Relaxed structures: Ca2CdBi2

In Ca2CdBi2, one Cd atom in 6 was replaced by Zn, In or Hg. All runs used one cell of 30 atoms, in which the atoms and the lattice relaxed.

Ca2CdBi2 (Cmc21), relaxed in r2SCAN:
{"group": "Cmc2_1", "cell": {"a": 4.726, "b": 17.783, "c": 7.502}, "sites": [["Bi", "4a", 0, 0.1792, 0.2875], ["Bi", "4a", 0, 0.4305, 0.2771], ["Ca", "4a", 0, 0.0227, 0.4989], ["Ca", "4a", 0, 0.1984, 0.833], ["Cd", "4a", 0, 0.4032, 0.6708]]}

Ca2CdBi2 (started in Cmc21), relaxed in PBE0-1/3:
{"group": "Cc", "cell": {"a": 4.74, "b": 17.803, "c": 7.412, "beta": 90.01}, "sites": [["Bi", "4a", 0.5, 0.3216, 0.7064], ["Bi", "4a", 0.5, 0.0689, 0.7216], ["Ca", "4a", 0, 0.1978, 0.682], ["Ca", "4a", 0.5, 0.4794, 0.4983], ["Cd", "4a", 0, 0.402, 0.8247]]}

Zn substituting for Cd in Ca2CdBi2 (Cmc21), 1 in 6, relaxed in r2SCAN:
30
Lattice="-4.7102 0.0161 7.5031 7.0652 -8.8479 -0.0197 7.0655 8.8482 0.0197" pbc="T T T"
Ca 4.718 -0.412 0.002
Ca 7.074 8.452 0.041
Cd 2.354 1.696 1.311
Cd 7.058 1.702 1.26
Cd 11.783 1.697 1.287
Bi 7.077 -1.246 2.089
Bi 11.754 -1.245 2.082
Bi 9.423 3.178 2.084
Bi 7.063 -5.694 2.193
Bi 2.363 -1.233 2.154
Bi 4.709 3.169 2.162
Ca 7.075 5.332 2.435
Ca 4.704 -3.519 2.484
Ca 9.414 -3.521 2.574
Ca 9.421 0.44 3.736
Ca -0.005 0.344 3.782
Ca 4.715 0.369 3.768
Cd 7.078 -1.715 5.045
Zn 2.361 -1.597 4.997
Cd 4.693 7.132 5.062
Bi 0.112 -3.068 5.774
Bi 4.601 -3.073 5.793
Bi 2.349 1.218 5.817
Bi 7.088 1.244 5.835
Bi -2.371 1.245 5.85
Bi 2.354 5.664 6.006
Ca -0.063 3.538 6.237
Ca 4.774 3.539 6.197
Ca 2.355 -5.308 6.313
Ca 4.693 -0.386 7.492

Zn substituting for Cd in Ca2CdBi2 (Cmc21), 1 in 6, relaxed in PBEsol:
30
Lattice="-4.7501 0.01 7.19 7.1245 -8.6978 -0.0123 7.1248 8.698 0.0117" pbc="T T T"
Ca 4.749 -0.259 0.045
Ca 9.488 -0.264 0.022
Ca 7.137 8.411 0.057
Cd 2.367 1.681 1.315
Cd 7.127 1.706 1.281
Cd 11.879 1.689 1.294
Bi 7.132 -1.258 1.947
Bi 11.864 -1.27 1.941
Bi 2.377 -1.265 2.035
Bi 7.122 -5.604 2.176
Ca 4.76 -3.458 2.204
Bi 4.745 3.101 2.163
Bi 9.507 3.11 2.151
Ca 7.125 5.231 2.237
Ca 9.489 -3.464 2.256
Ca 4.749 0.239 3.646
Ca 9.502 0.268 3.62
Ca -0.001 0.229 3.652
Cd 7.129 -1.714 4.892
Zn 2.376 -1.575 4.873
Cd 4.745 6.979 4.9
Bi 2.37 1.253 5.535
Bi 7.139 1.253 5.545
Bi 4.639 -3.015 5.642
Bi -2.385 1.25 5.557
Bi 0.111 -3.009 5.66
Ca 2.376 -5.238 5.847
Ca -0.061 3.483 5.849
Ca 4.808 3.481 5.842
Bi 2.375 5.566 5.795

Zn substituting for Cd in Ca2CdBi2 (Cmc21), 1 in 6, relaxed in PBE0-1/3:
30
Lattice="-4.7225 0.0128 7.4197 7.0844 -8.8604 -0.0152 7.0848 8.8607 0.0161" pbc="T T T"
Ca 4.726 -0.374 0.024
Ca 9.432 -0.369 0.008
Ca 7.095 8.492 0.053
Cd 2.361 1.713 1.328
Cd 7.082 1.728 1.277
Cd 11.811 1.719 1.304
Bi 2.368 -1.229 2.138
Bi 7.095 -1.234 2.072
Bi 11.79 -1.237 2.065
Bi 9.448 3.168 2.122
Bi 7.082 -5.716 2.196
Bi 4.724 3.156 2.175
Ca 7.091 5.348 2.344
Ca 4.723 -3.513 2.368
Ca 9.44 -3.517 2.422
Ca 4.729 0.34 3.744
Ca 9.446 0.399 3.716
Ca -0.006 0.322 3.754
Cd 7.097 -1.734 5.015
Zn 2.365 -1.632 4.978
Cd 4.709 7.123 5.027
Bi 0.1 -3.066 5.767
Bi 4.625 -3.072 5.77
Bi -2.374 1.233 5.792
Bi 2.357 1.209 5.762
Bi 7.102 1.234 5.78
Bi 2.362 5.687 5.957
Ca 2.362 -5.331 6.124
Ca -0.05 3.527 6.067
Ca 4.775 3.529 6.054

In substituting for Cd in Ca2CdBi2 (Cmc21), 1 in 6, relaxed in r2SCAN:
30
Lattice="-4.7724 0.0009 7.4339 7.1592 -8.9165 -0.0007 7.1594 8.9167 0.0015" pbc="T T T"
Ca 4.781 -0.356 0.016
Ca 9.556 -0.395 0.004
Ca 7.143 8.546 0.008
Cd 2.385 1.708 1.305
Cd 7.176 1.733 1.295
Cd 11.917 1.724 1.298
Bi 7.174 -1.256 2.036
Bi 7.163 -5.736 2.109
Bi 2.382 -1.28 2.053
Bi 11.922 -1.26 2.059
Bi 4.766 3.17 2.147
Bi 9.548 3.2 2.183
Ca 4.804 -3.553 2.374
Ca 7.127 5.361 2.369
Ca 9.547 -3.552 2.498
Ca -0.028 0.403 3.707
Ca 4.799 0.386 3.711
Ca 9.547 0.39 3.714
Cd 7.196 -1.72 4.998
Cd 4.746 7.191 5.017
In 2.381 -1.693 5.059
Bi 2.388 1.343 5.75
Bi 4.8 -3.184 5.818
Bi -2.384 1.247 5.781
Bi 7.156 1.257 5.77
Bi -0.028 -3.183 5.875
Bi 2.388 5.714 5.903
Ca 2.391 -5.397 6.13
Ca -0.003 3.527 6.189
Ca 4.772 3.517 6.194

In substituting for Cd in Ca2CdBi2 (Cmc21), 1 in 6, relaxed in PBEsol:
30
Lattice="-4.798 -0.0143 7.19 7.1974 -8.7333 0.0174 7.1979 8.7337 -0.0167" pbc="T T T"
Ca 4.794 -0.26 0.034
Ca 9.618 -0.281 0.019
Ca 7.182 8.441 0
Cd 2.385 1.693 1.306
Cd 7.212 1.715 1.281
Cd 11.996 1.711 1.293
Bi 2.393 -1.285 1.949
Bi 7.214 -1.259 1.92
Bi 11.986 -1.266 1.944
Bi 7.2 -5.624 2.196
Ca 4.825 -3.483 2.218
Bi 4.791 3.092 2.162
Bi 9.601 3.131 2.174
Ca 7.166 5.237 2.186
Ca 9.602 -3.477 2.304
Ca -0.035 0.271 3.61
Ca 4.834 0.268 3.606
Ca 9.599 0.295 3.604
In 2.396 -1.698 4.943
Cd 7.24 -1.703 4.877
Cd 4.76 7.023 4.876
Bi 2.401 1.315 5.507
Bi 7.206 1.268 5.533
Bi -2.409 1.254 5.55
Bi -0.036 -3.129 5.722
Bi 4.836 -3.13 5.687
Bi 2.398 5.564 5.721
Ca 2.403 -5.28 5.917
Ca -0.007 3.436 5.901
Ca 4.803 3.435 5.9

Hg substituting for Cd in Ca2CdBi2 (Cmc21), 1 in 6, relaxed in r2SCAN:
30
Lattice="-4.7256 0.0089 7.4902 7.0882 -8.8962 -0.011 7.0884 8.8964 0.0108" pbc="T T T"
Cd 2.369 1.725 1.269
Cd 7.086 1.733 1.301
Cd 11.809 1.725 1.281
Bi 2.37 -1.242 2.015
Bi 7.088 -5.713 2.14
Bi 7.085 -1.233 2.087
Bi 11.811 -1.234 2.076
Bi 4.722 3.194 2.172
Bi 9.454 3.197 2.169
Ca 4.73 -3.529 2.514
Ca 9.445 -3.529 2.489
Ca 7.089 5.373 2.507
Ca 0.029 0.388 3.738
Ca 4.695 0.391 3.742
Ca 9.453 0.402 3.739
Hg 2.366 -1.683 4.977
Cd 7.081 -1.724 5.037
Cd 4.729 7.167 5.038
Bi -2.354 1.233 5.814
Bi 7.078 1.24 5.815
Bi 2.366 1.292 5.827
Bi 0.011 -3.18 5.909
Bi 4.716 -3.178 5.927
Bi 2.36 5.709 5.92
Ca 2.363 -5.366 6.211
Ca -0.01 3.533 6.246
Ca 4.735 3.538 6.237
Ca 0.041 -0.397 7.465
Ca 4.704 -0.394 7.479
Ca 2.344 8.508 7.487

Hg substituting for Cd in Ca2CdBi2 (Cmc21), 1 in 6, relaxed in PBEsol:
30
Lattice="-4.7635 0.0099 7.1973 7.1453 -8.7249 -0.0119 7.1456 8.7252 0.012" pbc="T T T"
Ca 4.798 -0.27 0.012
Ca 9.509 -0.273 0.022
Ca 7.129 8.463 0.032
Cd 2.388 1.707 1.274
Cd 7.145 1.715 1.305
Cd 11.903 1.709 1.291
Bi 2.387 -1.268 1.883
Bi 7.144 -1.256 1.962
Bi 11.905 -1.256 1.951
Bi 7.148 -5.618 2.149
Bi 4.759 3.118 2.173
Bi 9.529 3.126 2.172
Ca 4.771 -3.467 2.276
Ca 9.523 -3.467 2.267
Ca 7.141 5.262 2.271
Ca 0.029 0.25 3.626
Ca 4.735 0.256 3.629
Ca 9.527 0.269 3.626
Hg 2.386 -1.667 4.845
Cd 7.141 -1.704 4.906
Cd 4.765 7.018 4.911
Bi -2.377 1.261 5.534
Bi 2.385 1.317 5.55
Bi 7.138 1.266 5.541
Ca 2.383 -5.244 5.828
Bi 0.007 -3.103 5.771
Bi 4.759 -3.106 5.781
Bi 2.379 5.608 5.784
Ca -0.013 3.47 5.86
Ca 4.776 3.477 5.86

Hg substituting for Cd in Ca2CdBi2 (Cmc21), 1 in 6, relaxed in PBE0-1/3:
30
Lattice="-4.7371 0.0126 7.3993 7.1068 -8.9038 -0.0143 7.1069 8.9039 0.0159" pbc="T T T"
Ca 4.771 -0.362 0.005
Ca 9.457 -0.361 0.015
Ca 7.092 8.548 0.027
Cd 2.373 1.745 1.292
Cd 11.842 1.745 1.304
Cd 7.106 1.753 1.318
Bi 2.374 -1.233 2.017
Bi 7.104 -1.224 2.076
Bi 11.842 -1.226 2.065
Bi 7.108 -5.734 2.163
Bi 4.734 3.181 2.182
Bi 9.478 3.185 2.181
Ca 9.471 -3.52 2.346
Ca 4.742 -3.52 2.36
Ca 7.107 5.386 2.357
Ca 0.025 0.347 3.718
Ca 4.713 0.354 3.72
Ca 9.477 0.366 3.718
Hg 2.373 -1.712 4.964
Cd 7.102 -1.739 5.015
Cd 4.741 7.159 5.021
Bi -2.363 1.23 5.756
Bi 7.1 1.237 5.759
Bi 2.372 1.274 5.767
Bi 0.013 -3.158 5.891
Bi 4.729 -3.158 5.904
Bi 2.367 5.733 5.908
Ca 2.371 -5.369 6.017
Ca -0.009 3.526 6.032
Ca 4.748 3.532 6.031
